Relaxed structures: Pm-3m Sr3BiN(110) on Fd-3m Si(110)

3 cells of Sr3BiN(110) on 6 of Si(110), with [1-1-1] along [1-1-1]; the film is strained by +4.3% and +4.3% in the plane and −1.7% along its normal. The learned potential PET-MAD placed the film on the substrate, for up to three pairs of terminations. DFT then relaxed up to 6 Å on each side of the interface, with the rest of the substrate held and the rest of the film rigid, and the same atoms of each slab alone.

The interface (18 Bi, 12 H, 18 N, 144 Si and 54 Sr atoms), relaxed in r2SCAN+rVV10:
246
Lattice="7.6806 5.431 0 -7.6806 10.862 0 0 0 60.48" pbc="T T F"
H 0.008 2.223 7.916
H -1.909 4.58 7.916
H 1.932 4.58 7.916
H 5.772 4.58 7.916
H -3.832 7.654 7.916
H 0.008 7.654 7.916
H 3.848 7.654 7.916
H -5.749 10.012 7.916
H -1.909 10.011 7.916
H 1.932 10.011 7.916
H -3.832 13.085 7.916
H 0.008 13.085 7.916
Si 0.008 1.355 9.132
Si -1.913 5.451 9.131
Si 1.927 5.451 9.131
Si 5.768 5.451 9.131
Si -3.832 6.786 9.132
Si 0.008 6.786 9.132
Si 3.849 6.786 9.132
Si -5.753 10.882 9.131
Si -1.913 10.882 9.131
Si 1.928 10.882 9.131
Si -3.832 12.217 9.132
Si 0.008 12.217 9.132
Si 0.006 2.723 11.032
Si 3.846 2.723 11.032
Si -1.913 4.077 11.03
Si 1.927 4.077 11.03
Si 5.767 4.077 11.03
Si -3.834 8.154 11.032
Si 0.006 8.154 11.032
Si 3.846 8.154 11.032
Si -5.754 9.508 11.03
Si -1.914 9.508 11.03
Si 1.927 9.508 11.03
Si 0.006 13.585 11.032
Si 0.004 1.359 12.944
Si -1.918 5.435 12.946
Si 1.922 5.435 12.946
Si 5.763 5.435 12.946
Si -3.836 6.79 12.944
Si 0.004 6.79 12.944
Si 3.844 6.79 12.944
Si -5.758 10.866 12.946
Si -1.918 10.866 12.946
Si 1.922 10.866 12.946
Si -3.836 12.221 12.944
Si 0.004 12.221 12.944
Si 0 2.716 14.859
Si 3.84 2.716 14.859
Si -1.92 4.073 14.859
Si 1.92 4.073 14.859
Si 5.76 4.073 14.859
Si -3.84 8.147 14.859
Si 0 8.146 14.859
Si 3.84 8.146 14.859
Si -5.76 9.504 14.859
Si -1.92 9.504 14.859
Si 1.92 9.504 14.859
Si 0 13.578 14.859
Si 0 1.358 16.779
Si -1.92 5.431 16.779
Si 1.92 5.431 16.779
Si 5.76 5.431 16.779
Si -3.84 6.789 16.779
Si 0 6.789 16.779
Si 3.84 6.789 16.779
Si -5.76 10.862 16.779
Si -1.92 10.862 16.779
Si 1.92 10.862 16.779
Si -3.84 12.22 16.779
Si 0 12.22 16.779
Si 0 2.716 18.699
Si 3.84 2.715 18.699
Si -1.92 4.073 18.699
Si 1.92 4.073 18.699
Si 5.76 4.073 18.699
Si -3.84 8.147 18.699
Si 0 8.146 18.699
Si 3.84 8.146 18.699
Si -5.76 9.504 18.699
Si -1.92 9.504 18.699
Si 1.92 9.504 18.699
Si 0 13.578 18.699
Si 0 1.358 20.619
Si -1.92 5.431 20.619
Si 1.92 5.431 20.619
Si 5.76 5.431 20.619
Si -3.84 6.789 20.619
Si 0 6.789 20.619
Si 3.84 6.789 20.619
Si -5.76 10.862 20.619
Si -1.92 10.862 20.619
Si 1.92 10.862 20.619
Si -3.84 12.22 20.619
Si 0 12.22 20.619
Si 0 2.716 22.54
Si 3.84 2.715 22.54
Si -1.92 4.073 22.54
Si 1.92 4.073 22.54
Si 5.76 4.073 22.54
Si -3.84 8.147 22.54
Si 0 8.146 22.54
Si 3.84 8.146 22.54
Si -5.76 9.504 22.54
Si -1.92 9.504 22.54
Si 1.92 9.504 22.54
Si 0 13.578 22.54
Si 0 1.358 24.46
Si -1.92 5.431 24.46
Si 1.92 5.431 24.46
Si 5.76 5.431 24.46
Si -3.84 6.789 24.46
Si 0 6.789 24.46
Si 3.84 6.789 24.46
Si -5.76 10.862 24.46
Si -1.92 10.862 24.46
Si 1.92 10.862 24.46
Si -3.84 12.22 24.46
Si 0 12.22 24.46
Si 0.014 2.765 26.323
Si 0.012 13.576 26.34
Si 3.818 2.737 26.357
Si -1.945 4.079 26.418
Si 1.914 4.121 26.362
Si -3.849 8.135 26.353
Si -0.006 8.118 26.433
Si 3.818 8.115 26.44
Si -5.769 9.497 26.39
Si -1.923 9.474 26.357
Si 1.924 9.48 26.378
Si 5.773 4.107 26.519
Si 0.079 12.104 28.135
Si -1.903 10.864 28.217
Si -3.826 12.159 28.196
Si 0.272 1.648 28.345
Si -3.839 6.746 28.254
Si -1.914 5.334 28.431
Si 1.836 5.385 28.356
Si -0.086 6.814 28.446
Si 1.95 10.73 28.355
Si -5.729 10.822 28.353
Si 5.879 5.929 28.499
Si 3.736 6.878 28.513
Si -1.98 14.597 29.022
Si -3.909 8.753 29.495
Si 1.394 3.332 29.675
Si 3.741 2.811 29.949
Si -0.126 13.473 29.962
Si -0.306 8.423 30.296
Si -5.959 9.459 30.333
Si -2.113 9.915 30.38
Si -1.975 4.15 30.472
Si 3.733 8.262 30.509
Si 1.715 9.622 30.466
Sr 1.176 5.862 31.44
Sr -4.169 6.469 31.505
Si -0.046 3.045 31.616
Sr -1.673 15.092 31.986
Sr -0.346 11.683 32.516
Sr 3.025 2.431 32.939
Bi 4.034 6.762 32.992
N 0.459 3.87 33.052
Bi -0.975 7.93 33.081
Bi -6.037 9.951 33.1
N -2.227 13.052 33.361
Sr -2.221 4.594 33.551
N 3.25 10.941 33.581
Sr 2.023 9.142 34.571
Sr -0.261 1.705 34.691
Sr -2.865 10.737 34.706
Sr 1.132 5.448 34.998
Sr -4.432 7.334 35.028
Sr -1.501 14.23 35.282
N 6.841 5.582 36.648
Bi 2.931 2.807 36.707
Sr 4.248 6.619 36.694
N 1.697 7.331 36.707
Sr -0.879 8.219 36.738
N -3.462 9.225 36.699
Sr -5.951 10.204 36.801
Bi 0.35 11.788 36.794
Bi -2.032 4.657 36.895
Sr -0.218 1.971 38.53
Sr 1.062 5.592 38.53
Sr -4.058 7.402 38.53
Sr 2.343 9.212 38.53
Sr -2.778 11.023 38.53
Sr -1.498 14.643 38.53
Sr 2.983 2.876 40.341
N 0.422 3.781 40.341
Sr -2.138 4.686 40.341
Bi 4.263 6.497 40.341
Bi -0.858 8.307 40.341
Bi -5.978 10.117 40.341
N 2.983 11.023 40.341
Sr 0.422 11.928 40.341
N -2.138 12.833 40.341
Sr -0.218 1.971 42.152
Sr 1.062 5.592 42.152
Sr -4.058 7.402 42.152
Sr 2.343 9.212 42.152
Sr -2.778 11.023 42.152
Sr -1.498 14.643 42.152
Bi 2.983 2.876 43.963
Bi -2.138 4.686 43.963
N 6.823 5.592 43.963
Sr 4.263 6.497 43.963
N 1.703 7.402 43.963
Sr -0.858 8.307 43.963
N -3.418 9.212 43.963
Sr -5.978 10.117 43.963
Bi 0.422 11.928 43.963
Sr -0.218 1.971 45.774
Sr 1.062 5.592 45.774
Sr -4.058 7.402 45.774
Sr 2.343 9.212 45.774
Sr -2.778 11.023 45.774
Sr -1.498 14.643 45.774
Sr 2.983 2.876 47.585
N 0.422 3.781 47.585
Sr -2.138 4.686 47.585
Bi 4.263 6.497 47.585
Bi -0.858 8.307 47.585
Bi -5.978 10.117 47.585
N 2.983 11.023 47.585
Sr 0.422 11.928 47.585
N -2.138 12.833 47.585
Sr -0.269 1.83 49.185
Sr 2.291 9.071 49.185
Sr -2.829 10.882 49.185
Sr 0.997 5.394 49.681
Sr -4.123 7.205 49.681
Sr -1.563 14.446 49.681
Bi 2.92 2.693 51.128
Bi -2.201 4.503 51.128
N 6.883 5.785 51.149
Sr 4.219 6.363 51.133
N 1.762 7.595 51.149
Sr -0.901 8.173 51.133
N -3.358 9.406 51.149
Sr -6.022 9.983 51.133
Bi 0.359 11.745 51.128
Sr -0.178 2.087 52.587
Sr 2.382 9.328 52.587
Sr -2.738 11.138 52.587

The strained slab of Pm-3m Sr3BiN(110) alone (18 Bi, 18 N and 54 Sr atoms), relaxed in r2SCAN+rVV10:
90
Lattice="7.6806 5.431 0 -7.6806 10.862 0 0 0 34.56" pbc="T T F"
Sr 1.087 5.668 6.859
Sr -4.032 7.484 6.859
Sr -1.469 14.724 6.857
Sr 2.924 2.706 8.349
N 0.472 3.912 8.313
Bi 4.158 6.206 8.304
Bi -0.962 8.016 8.305
Bi -6.082 9.827 8.306
N 3.032 11.156 8.31
Sr 0.355 11.757 8.345
N -2.087 12.968 8.309
Sr -2.21 4.521 8.35
Sr -0.319 1.693 9.744
Sr 2.237 8.928 9.753
Sr -2.879 10.739 9.755
Sr 0.981 5.366 10.264
Sr -4.146 7.18 10.264
Sr -1.576 14.422 10.263
N 6.809 5.554 11.833
N 1.687 7.364 11.833
N -3.433 9.175 11.833
Bi 2.939 2.754 11.874
Bi -2.185 4.565 11.874
Sr 4.263 6.496 11.851
Sr -0.861 8.304 11.853
Sr -5.981 10.121 11.853
Bi 0.375 11.804 11.873
Sr -0.228 1.944 13.647
Sr 1.052 5.564 13.647
Sr -4.068 7.375 13.647
Sr 2.332 9.185 13.647
Sr -2.788 10.995 13.647
Sr -1.508 14.616 13.647
Sr 2.972 2.849 15.458
N 0.412 3.754 15.458
Sr -2.148 4.659 15.458
Bi 4.253 6.469 15.458
Bi -0.868 8.28 15.458
Bi -5.988 10.09 15.458
N 2.972 10.995 15.458
Sr 0.412 11.9 15.458
N -2.148 12.806 15.458
Sr -0.228 1.944 17.269
Sr 1.052 5.564 17.269
Sr -4.068 7.375 17.269
Sr 2.332 9.185 17.269
Sr -2.788 10.995 17.269
Sr -1.508 14.616 17.269
Bi 2.972 2.849 19.08
Bi -2.148 4.659 19.08
N 6.813 5.564 19.08
Sr 4.253 6.469 19.08
N 1.692 7.375 19.08
Sr -0.868 8.28 19.08
N -3.428 9.185 19.08
Sr -5.988 10.09 19.08
Bi 0.412 11.9 19.08
Sr -0.228 1.944 20.891
Sr 1.052 5.564 20.891
Sr -4.068 7.375 20.891
Sr 2.332 9.185 20.891
Sr -2.788 10.995 20.891
Sr -1.508 14.616 20.891
Sr 2.972 2.849 22.702
N 0.412 3.754 22.702
Sr -2.148 4.659 22.702
Bi 4.253 6.469 22.702
Bi -0.868 8.28 22.702
Bi -5.988 10.09 22.702
N 2.972 10.995 22.702
Sr 0.412 11.9 22.702
N -2.148 12.806 22.702
Sr -0.28 1.802 24.302
Sr 2.281 9.044 24.302
Sr -2.84 10.854 24.302
Sr 0.987 5.367 24.799
Sr -4.134 7.177 24.799
Sr -1.574 14.419 24.799
Bi 2.909 2.666 26.245
Bi -2.211 4.476 26.245
Bi 0.349 11.717 26.245
N 6.873 5.758 26.266
Sr 4.209 6.335 26.25
N 1.752 7.568 26.266
Sr -0.912 8.146 26.25
N -3.368 9.378 26.266
Sr -6.032 9.956 26.25
Sr -0.188 2.059 27.705
Sr 2.372 9.301 27.705
Sr -2.748 11.111 27.705
